Relaxed surfaces of Ti3N4 (I-43d)

Miller indices refer to the conventional cell with roughly a = 6.3 Å. A slab's termination, or an adsorbate's site, needn't be the most stable one. Unless it was free, the lattice is the bulk crystal's, which may come from another functional.

A (100) slab (64 N and 48 Ti atoms), relaxed in r2SCAN with the first 42 atoms held:
112
Lattice="6.348 0 0 0 12.696 0 0 0 26.9523" pbc="T T F"
Ti 0.794 1.587 11.318
Ti 2.381 4.761 11.318
Ti 0.794 7.935 11.318
Ti 2.381 11.109 11.318
N 2.824 0.35 11.667
N 0.35 5.998 11.667
N 2.824 6.698 11.667
N 0.35 12.346 11.667
Ti 4.761 0 12.111
Ti 4.761 6.348 12.111
N 5.111 1.937 12.555
N 4.411 4.411 12.555
N 5.111 8.285 12.555
N 4.411 10.759 12.555
Ti 3.174 2.381 12.905
Ti 0 3.968 12.905
Ti 3.174 8.729 12.905
Ti 0 10.316 12.905
N 1.237 1.937 13.254
N 1.937 4.411 13.254
N 1.237 8.285 13.254
N 1.937 10.759 13.254
Ti 1.587 0 13.698
Ti 1.587 6.348 13.698
N 3.524 0.35 14.142
N 5.998 5.998 14.142
N 3.524 6.698 14.142
N 5.998 12.346 14.142
Ti 5.555 1.587 14.492
Ti 3.968 4.761 14.492
Ti 5.555 7.935 14.492
Ti 3.968 11.109 14.492
N 3.524 2.824 14.841
N 5.998 3.524 14.841
N 3.524 9.172 14.841
N 5.998 9.872 14.841
Ti 1.587 3.174 15.285
Ti 1.587 9.522 15.285
N 1.237 1.237 15.729
N 1.937 5.111 15.729
N 1.237 7.585 15.729
N 1.937 11.459 15.729
N 0.529 2.391 7.504
N 0.529 8.739 7.504
Ti 1.328 0.707 7.576
Ti 1.328 7.055 7.576
N 3.391 0.327 7.658
N 6.033 6.056 7.659
N 3.391 6.675 7.658
N 6.033 12.404 7.659
Ti 4.999 1.663 7.9
Ti 4.369 5.063 7.949
Ti 4.999 8.011 7.9
Ti 4.369 11.411 7.949
N 3.742 3.167 8.117
N 3.742 9.515 8.117
Ti 1.879 3.148 8.951
Ti 1.879 9.496 8.951
N 1.854 5.011 9.375
N 1.854 11.359 9.375
N 1.402 1.146 9.461
N 1.402 7.494 9.461
Ti 0.088 5.799 9.718
Ti 0.088 12.147 9.718
Ti 3.219 0.505 9.768
N 5.109 1.359 9.824
Ti 3.219 6.853 9.768
N 5.109 7.707 9.824
N 4.473 5.167 9.903
N 4.473 11.515 9.903
Ti 4.749 3.201 10.508
Ti 4.749 9.549 10.508
N 2.84 2.862 10.877
N 0.283 3.483 10.912
N 2.84 9.21 10.877
N 0.283 9.831 10.912
Ti 3.137 0.733 16.032
Ti 0.036 5.612 16.031
Ti 3.137 7.081 16.032
Ti 0.036 11.96 16.031
N 5.063 1.201 16.388
N 4.459 5.147 16.387
N 5.063 7.549 16.388
N 4.459 11.495 16.387
Ti 4.763 3.173 16.748
Ti 4.763 9.521 16.748
N 2.827 2.891 17.302
N 0.347 3.458 17.302
N 2.827 9.239 17.302
N 0.347 9.806 17.302
Ti 0.989 1.484 17.851
Ti 2.182 4.863 17.852
Ti 0.989 7.832 17.851
Ti 2.182 11.211 17.852
N 2.81 0.411 18.056
N 0.363 5.936 18.057
N 2.81 6.759 18.056
N 0.363 12.284 18.057
Ti 4.76 6.346 18.226
Ti 4.76 12.694 18.226
N 5.176 1.887 18.906
N 4.346 4.461 18.909
N 5.176 8.235 18.906
N 4.346 10.809 18.909
Ti 3.35 2.658 19.098
Ti 6.171 3.69 19.1
Ti 3.35 9.006 19.098
Ti 6.171 10.038 19.1
N 1.428 2.493 19.644
N 1.745 3.853 19.644
N 1.428 8.841 19.644
N 1.745 10.201 19.644

A (110) slab (48 N and 36 Ti atoms), relaxed in r2SCAN with the first 30 atoms held:
84
Lattice="6.348 0 0 0 8.9774 0 0 0 28.1661" pbc="T T F"
Ti 2.381 3.367 11.839
Ti 5.555 7.855 11.839
Ti 0 1.683 12.4
Ti 3.174 6.172 12.4
N 4.411 2.244 12.466
N 1.237 6.733 12.466
N 1.937 1.75 12.961
N 0.35 3.994 12.961
N 5.111 6.238 12.961
N 3.524 8.483 12.961
N 5.998 0 13.456
Ti 4.761 3.928 13.522
N 2.824 4.489 13.456
Ti 1.587 8.416 13.522
Ti 3.968 1.122 14.083
Ti 0.794 5.611 14.083
Ti 1.587 2.805 14.644
Ti 4.761 7.294 14.644
N 5.998 2.244 14.711
N 2.824 6.733 14.711
N 1.937 0.495 15.205
N 3.524 2.739 15.205
N 5.111 4.983 15.205
N 0.35 7.228 15.205
N 4.411 0 15.7
N 1.237 4.489 15.7
Ti 0 0.561 15.766
Ti 3.174 5.05 15.766
Ti 5.555 3.367 16.327
Ti 2.381 7.855 16.327
Ti 5.821 2.865 7.423
N 1.147 2.241 7.843
N 4.416 6.717 8.014
Ti 6.301 6.375 8.318
N 4.967 1.536 8.365
Ti 3 1.809 8.391
N 3.363 3.756 8.426
N 5.907 4.308 8.55
N 0.18 8.284 8.505
N 1.805 5.92 8.551
N 2.611 0.042 9.074
Ti 1.458 3.956 9.128
Ti 4.449 8.285 9.115
Ti 3.67 5.494 9.237
Ti 0.49 0.862 9.389
Ti 1.648 7.369 10.148
Ti 4.8 2.935 10.158
N 2.857 2.278 10.272
N 6.09 6.677 10.274
N 5.08 0.471 10.706
N 0.329 2.845 10.673
N 3.542 7.217 10.665
N 1.901 4.956 10.789
N 4.393 4.541 11.082
N 1.139 0.025 11.207
Ti 3.105 0.588 11.284
Ti 6.322 5.069 11.376
Ti 6.322 6.153 16.79
Ti 3.105 1.656 16.882
N 1.139 2.219 16.959
N 4.393 6.68 17.084
N 1.901 6.266 17.377
N 5.08 1.774 17.46
N 3.542 4.005 17.501
N 0.329 8.376 17.493
N 6.09 4.545 17.892
N 2.857 8.944 17.894
Ti 1.648 3.853 18.019
Ti 4.8 8.287 18.008
Ti 0.49 1.382 18.777
Ti 3.67 5.728 18.929
Ti 1.458 7.266 19.038
N 2.611 2.203 19.092
Ti 4.449 2.937 19.051
N 1.805 5.302 19.616
N 5.907 6.914 19.616
N 0.18 2.937 19.661
N 3.363 7.466 19.74
Ti 3 0.436 19.775
N 4.967 0.709 19.802
Ti 6.301 4.846 19.848
N 4.416 4.505 20.152
N 1.147 0.003 20.324
Ti 5.821 8.357 20.743

A (211) slab (32 N and 24 Ti atoms), relaxed in r2SCAN with the first 22 atoms held:
56
Lattice="5.4975 0 0 0 8.9774 0 0 0 25.0662" pbc="T T F"
Ti 0.458 0.561 10.551
Ti 3.207 3.928 10.551
N 1.631 4.983 11.237
Ti 5.039 6.172 11.199
Ti 2.291 7.294 11.199
N 4.379 8.483 11.237
Ti 3.207 1.122 11.523
Ti 0.458 3.367 11.523
N 1.631 0 12.094
N 4.379 4.489 12.094
N 5.296 1.75 12.533
N 2.547 2.739 12.533
N 0.606 6.733 12.819
N 3.355 6.733 12.819
Ti 2.291 5.05 13.143
Ti 5.039 8.416 13.143
N 3.463 0.495 13.829
Ti 1.374 1.683 13.791
Ti 4.123 2.805 13.791
N 0.714 3.994 13.829
Ti 5.039 5.611 14.115
Ti 2.291 7.855 14.115
N 4.952 3.165 7.325
N 5.306 6.565 7.585
N 2.553 6.685 7.602
Ti 4.3 4.859 7.898
Ti 1.244 8.119 7.893
N 2.692 0.328 8.083
Ti 3.955 1.709 8.323
N 5.356 0.445 8.464
N 2.553 3.959 8.533
Ti 4.007 7.652 8.487
Ti 0.888 2.977 8.642
Ti 1.611 5.716 8.972
N 5.435 4.519 9.462
N 0.915 7.431 9.85
N 3.478 6.28 9.902
N 4.268 2.19 10.175
N 1.56 2.164 10.27
N 0.775 0.037 14.622
N 3.531 4.504 14.577
N 1.591 6.021 14.976
N 4.583 7.253 15.081
N 2.167 2.316 15.451
N 5.004 2.272 15.585
Ti 1 3.972 15.828
Ti 4.377 0.227 16.024
Ti 3.234 5.856 16.215
N 2.561 7.92 16.285
Ti 0.522 6.919 16.361
Ti 1.698 0.591 16.596
N 5.08 5.165 16.555
Ti 3.526 2.911 16.684
N 2.341 4.497 17.127
N 0.123 8.614 17.25
N 3.245 1.284 17.478

A (321) slab (56 N and 42 Ti atoms), relaxed in r2SCAN with the first 41 atoms held:
98
Lattice="5.4975 0 0 -1.8325 13.7133 0 0 0 27.324" pbc="T T F"
N -0.202 11.646 11.491
Ti 0.458 1.347 11.566
N 1.631 2.989 11.591
Ti -0.458 4.163 11.778
Ti 0.458 7.591 11.778
N -1.227 9.305 11.778
N 1.522 9.305 11.778
Ti 2.291 5.265 11.99
N 4.379 2.341 12.339
N 4.379 6.425 12.253
N 3.463 13.281 12.253
N 2.547 0.54 12.44
Ti 3.207 10.897 12.415
Ti 3.207 7.959 12.839
N 1.631 6.749 13.188
Ti 0.458 10.163 13.263
N 1.631 11.804 13.288
Ti 2.291 2.694 13.475
N 0.606 4.408 13.475
N 3.355 4.408 13.475
Ti -0.458 12.979 13.475
Ti 4.123 0.367 13.687
N 0.714 1.527 13.949
N -0.202 8.384 13.949
N -1.118 11.157 14.036
Ti -0.458 6 14.111
N 2.547 9.355 14.136
Ti 5.039 3.061 14.535
N 3.463 1.851 14.884
Ti 2.291 5.265 14.96
N 3.463 6.907 14.985
Ti 1.374 8.081 15.172
Ti 2.291 11.509 15.172
N 0.606 13.223 15.172
N 3.355 13.223 15.172
Ti 4.123 9.183 15.384
N 1.631 3.486 15.646
N 0.714 10.343 15.646
N 0.714 6.259 15.733
Ti 1.374 1.102 15.808
N 4.379 4.458 15.833
N 4.667 1.853 7.526
N 3.368 12.769 8.099
Ti 4.075 3.474 8.286
N -0.331 5.144 8.294
Ti 3.768 0.18 8.373
N 2.442 5.849 8.416
Ti 2.437 11.118 8.586
Ti 0.679 1.682 8.716
N 2.279 2.778 8.674
N 1.726 9.246 8.798
Ti 1.315 7.342 9.031
N 0.826 12.135 9.036
N -1.228 10.353 9.069
Ti 1.251 4.51 9.176
Ti 4 6.096 9.588
N -0.265 2.911 9.827
N -0.37 7.854 9.846
Ti -1.103 12.507 9.85
N 1.567 0.587 10.062
N 4.282 0.558 10.099
Ti 0.271 10.048 10.079
Ti 3.178 9.081 10.219
N 3.452 4.497 10.577
N 2.454 7.286 10.611
N 2.69 11.335 10.552
Ti 3.148 2.19 10.682
N 0.715 5.439 10.803
Ti 1.414 12.812 11.128
Ti -0.456 11.909 16.085
N 3.54 10.682 16.511
Ti 4.068 0.279 16.641
Ti 4.42 6.413 16.674
N -0.187 1.887 16.831
Ti 3.185 3.245 16.792
N 2.232 8.323 17.017
N -0.451 8.287 17.197
N 1.544 12.104 17.223
N 2.624 1.385 17.321
N 2.673 5.246 17.433
N -1.014 13.188 17.533
Ti 0.394 3.736 17.602
Ti 0.916 9.934 17.636
Ti 1.522 6.713 17.916
Ti 3.238 11.654 18.302
N -0.149 5.655 18.369
Ti 3.443 8.734 18.429
Ti 0.342 1.035 18.69
N -0.443 10.868 18.716
N 4.105 3.296 18.789
Ti 0.448 12.65 18.787
N 1.388 2.941 18.863
N 4.197 0.084 19.005
N 2.306 10.166 19.011
Ti 3.707 5.183 19.052
Ti 2.941 1.708 19.19
N 2.838 7.076 19.254
N 1.664 0.389 19.887
